Relaxed surfaces of Hg2S3O4 (P21/m)

Miller indices refer to the conventional cell with roughly a = 8.1 Å, b = 7.5 Å, c = 5.0 Å, beta = 92.0°. A slab's termination, or an adsorbate's site, needn't be the most stable one. Unless it was free, the lattice is the bulk crystal's, which may come from another functional.

A (10-1) slab (12 Hg, 24 O and 18 S atoms), relaxed in r2SCAN+rVV10 with the first 22 atoms held:
54
Lattice="7.3461 0 0 0 9.4094 0 0 0 26.5996" pbc="T T F"
S 1.837 6.495 11.11
Hg 0 8.057 11.223
Hg 3.673 8.057 11.223
S 5.51 0.21 11.336
O 0.617 2.002 11.674
O 3.056 2.002 11.674
S 1.837 1.597 12.399
O 1.837 0.117 12.64
O 5.51 6.663 12.861
S 1.837 6.008 13.161
Hg 0 4.47 13.3
Hg 3.673 4.47 13.3
S 5.51 2.932 13.438
O 1.837 2.277 13.739
O 5.51 8.823 13.96
S 5.51 7.343 14.201
O 4.29 6.938 14.926
O 6.729 6.938 14.926
S 1.837 8.73 15.263
Hg 0 0.883 15.376
Hg 3.673 0.883 15.376
S 5.51 2.445 15.489
O 0.687 0.361 7.29
O 2.773 8.612 7.445
S 1.904 3.373 7.928
Hg 2.77 5.569 8.244
S 1.376 8.933 8.226
S 3.901 7.651 8.264
O 0.776 7.637 8.526
O 5.51 4.364 8.683
Hg 3.62 2.319 9.221
S 5.586 0.915 9.369
Hg 0.104 2.607 9.35
O 1.77 0.211 9.478
O 5.559 6.455 9.944
S 5.496 4.983 10.029
O 4.237 4.562 10.716
O 6.681 4.468 10.793
O 3.007 4.472 15.807
O 0.564 4.378 15.883
S 1.823 3.956 16.571
O 1.886 2.485 16.656
O 5.443 8.729 17.122
Hg 3.777 6.333 17.249
S 1.913 8.025 17.23
Hg 7.293 6.621 17.378
O 1.837 4.576 17.916
O 4.449 1.303 18.074
S 0.228 1.289 18.335
S 5.049 0.007 18.373
Hg 6.443 3.371 18.355
S 5.577 5.567 18.672
O 6.447 0.328 19.155
O 4.36 8.579 19.31

A (111) slab (12 Hg, 24 O and 18 S atoms), relaxed in r2SCAN+rVV10 with the first 20 atoms held:
54
Lattice="8.7298 0 0 2.6872 9.283 0 0 0 24.7675" pbc="T T F"
Hg 0 0 10.613
Hg 5.709 4.642 10.613
O 6.832 2.109 11.181
O 3.113 4.907 11.468
O 4.752 1.009 11.725
O 2.064 7.078 11.866
S 2.069 2.438 12.043
S 7.651 6.904 12.173
S 6.02 1.507 12.293
Hg 8.799 3.747 12.384
Hg 5.778 8.388 12.384
S 2.849 5.987 12.474
S 1.218 0.59 12.594
S 6.8 5.056 12.725
O 6.805 0.415 12.902
O 4.117 6.484 13.042
O 5.756 2.586 13.3
O 2.037 5.385 13.586
Hg 3.16 2.852 14.155
Hg 8.869 7.494 14.155
O 8.32 4.471 7.158
Hg 6.991 5.963 7.462
O 5.522 7.351 7.6
O 7.79 2.403 8.326
O 1.269 3.382 8.508
S 8.567 3.621 8.452
S 4.645 4.162 8.496
S 3.794 2.276 8.648
S 10.306 8.767 8.566
O 2.104 0.048 8.76
Hg 5.714 0.958 8.872
Hg 2.656 5.518 8.893
S 9.478 6.915 8.985
S 5.459 8.065 8.992
O 6.834 8.179 9.482
O 8.128 4.471 9.594
O 4.675 7.194 9.906
O 4.584 0.024 15.082
O 8.364 5.326 15.181
O 5.315 7.929 15.193
O 9.083 3.027 15.285
S 5.007 5.082 15.671
Hg 3.129 6.529 15.827
Hg 6.254 1.868 15.858
S 8.228 0.589 16.012
S 6.132 8.892 15.953
S 8.962 4.271 16.054
S 10.035 7.998 16.238
S 4.248 3.227 16.259
O 2.73 0.77 16.437
O 1.49 4.692 16.653
Hg 6.98 6.092 17.121
O 7.908 4.107 17.171
O 6.705 8.167 17.197

A (101) slab (12 Hg, 24 O and 18 S atoms), relaxed in r2SCAN+rVV10 with the first 22 atoms held:
54
Lattice="7.3461 0 0 0 9.6641 0 0 0 26.3409" pbc="T T F"
Hg 0 0 11.149
Hg 3.673 0 11.149
O 1.837 5.579 11.114
O 5.51 4.085 11.183
S 1.837 2.917 11.77
O 0.617 7.373 12.24
O 3.056 7.373 12.24
S 1.837 6.543 12.263
S 1.837 0.905 12.4
O 5.51 1.498 12.809
Hg 0 3.618 13.17
Hg 3.673 3.618 13.17
O 1.837 5.739 13.532
S 5.51 6.332 13.941
S 5.51 0.694 14.078
O 4.29 9.528 14.101
O 6.729 9.528 14.101
S 5.51 4.32 14.571
O 5.51 1.657 15.227
O 1.837 3.152 15.157
Hg 0 7.237 15.192
Hg 3.673 7.237 15.192
S 2.018 3.859 6.603
O 1.795 8.524 7.007
S 1.881 5.606 7.642
Hg 2.779 2.163 7.958
S 1.816 9.046 8.345
O 3.136 0.197 8.566
O 0.722 0.308 8.663
O 5.513 4.01 8.761
Hg 0.027 5.825 9.188
Hg 3.646 5.962 9.247
O 1.903 7.985 9.398
S 5.525 8.693 9.914
O 6.653 2.281 10.042
O 4.208 2.4 10
S 5.495 3.167 9.991
S 5.534 6.687 10.559
S 1.861 0.55 15.781
S 1.822 4.07 16.35
O 0.535 4.837 16.34
O 2.98 4.955 16.299
S 1.852 8.207 16.426
O 5.577 8.916 16.943
Hg 7.319 1.275 17.094
Hg 3.7 1.412 17.153
O 1.84 3.227 17.58
O 4.395 6.928 17.678
O 6.809 7.04 17.775
S 5.489 7.855 17.995
Hg 6.452 5.073 18.383
S 5.554 1.63 18.699
O 5.468 8.377 19.334
S 5.691 3.378 19.738

A (10-1) slab (20 Hg, 40 O and 30 S atoms), relaxed in r2SCAN+rVV10 with the first 34 atoms held:
90
Lattice="7.3461 0 0 0 9.4094 0 0 0 34.906" pbc="T T F"
S 5.51 2.932 13.438
O 1.837 2.277 13.739
O 5.51 8.823 13.96
S 5.51 7.343 14.201
O 4.29 6.938 14.926
O 6.729 6.938 14.926
S 1.837 8.73 15.263
Hg 0 0.883 15.376
Hg 3.673 0.883 15.376
S 5.51 2.445 15.489
O 0.617 4.237 15.827
O 3.056 4.237 15.827
S 1.837 3.832 16.552
O 1.837 2.352 16.793
O 5.51 8.898 17.014
S 1.837 8.243 17.315
Hg 0 6.705 17.453
Hg 3.673 6.705 17.453
S 5.51 5.167 17.591
O 1.837 4.512 17.892
O 5.51 1.648 18.113
S 5.51 0.168 18.354
O 4.29 9.173 19.079
O 6.729 9.173 19.079
S 1.837 1.555 19.417
Hg 0 3.118 19.53
Hg 3.673 3.118 19.53
S 5.51 4.68 19.643
O 0.617 6.472 19.98
O 3.056 6.472 19.98
S 1.837 6.067 20.705
O 1.837 4.587 20.946
O 5.51 1.723 21.167
S 1.837 1.068 21.468
O 0.629 0.376 7.264
O 2.728 8.643 7.403
S 1.862 3.409 7.918
Hg 2.723 5.603 8.242
S 3.865 7.69 8.205
S 1.33 8.963 8.199
O 0.752 7.662 8.517
O 5.472 4.385 8.658
Hg 3.636 2.365 9.139
O 1.745 0.257 9.434
S 5.601 0.996 9.393
Hg 0.143 2.675 9.45
O 5.53 6.491 9.875
S 5.434 5.019 9.994
O 4.143 4.651 10.649
O 6.576 4.498 10.81
Hg 3.524 8.192 10.942
S 1.706 6.513 11.138
Hg 7.126 7.965 11.212
S 5.434 0.268 11.353
O 2.995 2.117 11.614
O 0.564 2.022 11.714
S 1.831 1.632 12.384
O 1.889 0.157 12.57
O 5.509 6.651 12.865
Hg 3.703 4.506 13.237
S 1.837 6.021 13.164
Hg 0.011 4.475 13.379
Hg 3.685 8.935 21.527
S 5.51 7.389 21.742
Hg 0.03 8.904 21.669
O 1.836 6.759 22.041
O 5.562 3.843 22.336
S 5.504 2.368 22.522
O 4.237 1.979 23.192
O 6.668 1.883 23.292
S 1.761 3.732 23.553
Hg 3.453 5.445 23.694
S 5.379 6.896 23.768
Hg 7.197 5.218 23.964
O 2.903 8.912 24.096
O 0.47 8.759 24.257
S 1.761 8.391 24.912
O 1.857 6.918 25.031
Hg 3.816 1.325 25.456
S 1.928 3.004 25.513
O 5.418 3.744 25.472
Hg 7.309 1.636 25.767
O 1.799 9.025 26.248
O 4.425 5.748 26.389
S 5.003 4.447 26.707
S 0.192 5.719 26.701
Hg 6.396 7.806 26.664
S 5.536 0.591 26.988
O 6.401 4.766 27.503
O 4.302 3.624 27.642
